Relaxed surfaces of TmNi2P2 (I4/mmm)

Miller indices refer to the conventional cell with roughly a = 3.8 Å, c = 9.3 Å. A slab's termination, or an adsorbate's site, needn't be the most stable one. Unless it was free, the lattice is the bulk crystal's, which may come from another functional.

A (103) slab (6 Ni, 6 P and 3 Tm atoms), relaxed in RPBE:
15
Lattice="3.8844 0 0 -1.9422 7.4863 0 0 0 21.3975" pbc="T T F"
P 0 6.545 7.885
Ni 1.942 1.365 7.987
P 0 2.325 8.332
Tm 1.942 4.495 8.329
Ni 1.942 7.418 8.795
Ni 0 5.993 10.133
P 0 3.662 10.368
Tm 1.942 1.44 10.699
P 1.942 6.704 11.03
Ni 1.942 4.373 11.265
Ni 0 2.948 12.602
P 0 0.554 13.066
Tm 0 5.871 13.068
Ni 1.942 1.515 13.41
P 1.942 3.821 13.512

A (103) slab with CO added as an adsorbate (1 C, 12 Ni, 1 O, 12 P and 6 Tm atoms), relaxed in RPBE with the first 16 atoms held:
32
Lattice="1.9422 7.4863 0 -7.7688 0 0 0 0 21.3975" pbc="T T F"
P -3.884 6.545 6.635
P 0 6.545 6.635
Ni -5.826 1.365 6.737
Ni -1.942 1.365 6.737
P -3.884 2.325 7.082
P 0 2.325 7.082
Tm -5.827 4.495 7.079
Tm -1.942 4.495 7.079
Ni -5.827 7.418 7.545
Ni -1.942 7.418 7.545
Ni -3.885 5.993 8.883
Ni 0 5.993 8.883
P -3.884 3.662 9.118
P 0 3.662 9.118
Tm -5.827 1.44 9.449
Tm -1.942 1.44 9.449
P -5.826 6.701 9.774
P -1.943 6.714 9.77
Ni -5.827 4.372 10.009
Ni -1.942 4.397 10.008
Ni -3.91 2.922 11.34
Ni 0.025 2.927 11.334
P -3.897 0.585 11.71
P 0.012 0.585 11.702
Tm -3.883 5.858 11.822
Tm -0.001 5.859 11.801
Ni -1.941 1.509 12.141
P -5.826 3.826 12.245
P -1.945 3.808 12.243
Ni -5.83 1.463 12.541
C -5.832 1.316 14.325
O -5.832 1.206 15.479

A (103) slab (12 Ni, 12 P and 6 Tm atoms), relaxed in RPBE with the first 16 atoms held:
30
Lattice="1.9422 7.4863 0 -7.7688 0 0 0 0 21.3975" pbc="T T F"
P -3.884 6.545 6.635
P 0 6.545 6.635
Ni -5.826 1.365 6.737
Ni -1.942 1.365 6.737
P -3.884 2.325 7.082
P 0 2.325 7.082
Tm -5.827 4.495 7.079
Tm -1.942 4.495 7.079
Ni -5.827 7.418 7.545
Ni -1.942 7.418 7.545
Ni -3.885 5.993 8.883
Ni 0 5.993 8.883
P -3.884 3.662 9.118
P 0 3.662 9.118
Tm -5.827 1.44 9.449
Tm -1.942 1.44 9.449
P -5.826 6.707 9.782
P -1.942 6.707 9.782
Ni -5.827 4.372 10.019
Ni -1.942 4.372 10.019
Ni -3.884 2.947 11.351
Ni 0.001 2.947 11.352
P -3.884 0.552 11.82
P 0 0.552 11.821
Tm -3.883 5.873 11.822
Tm 0.001 5.873 11.822
Ni -5.826 1.513 12.162
Ni -1.942 1.513 12.162
P -5.826 3.818 12.266
P -1.942 3.817 12.266
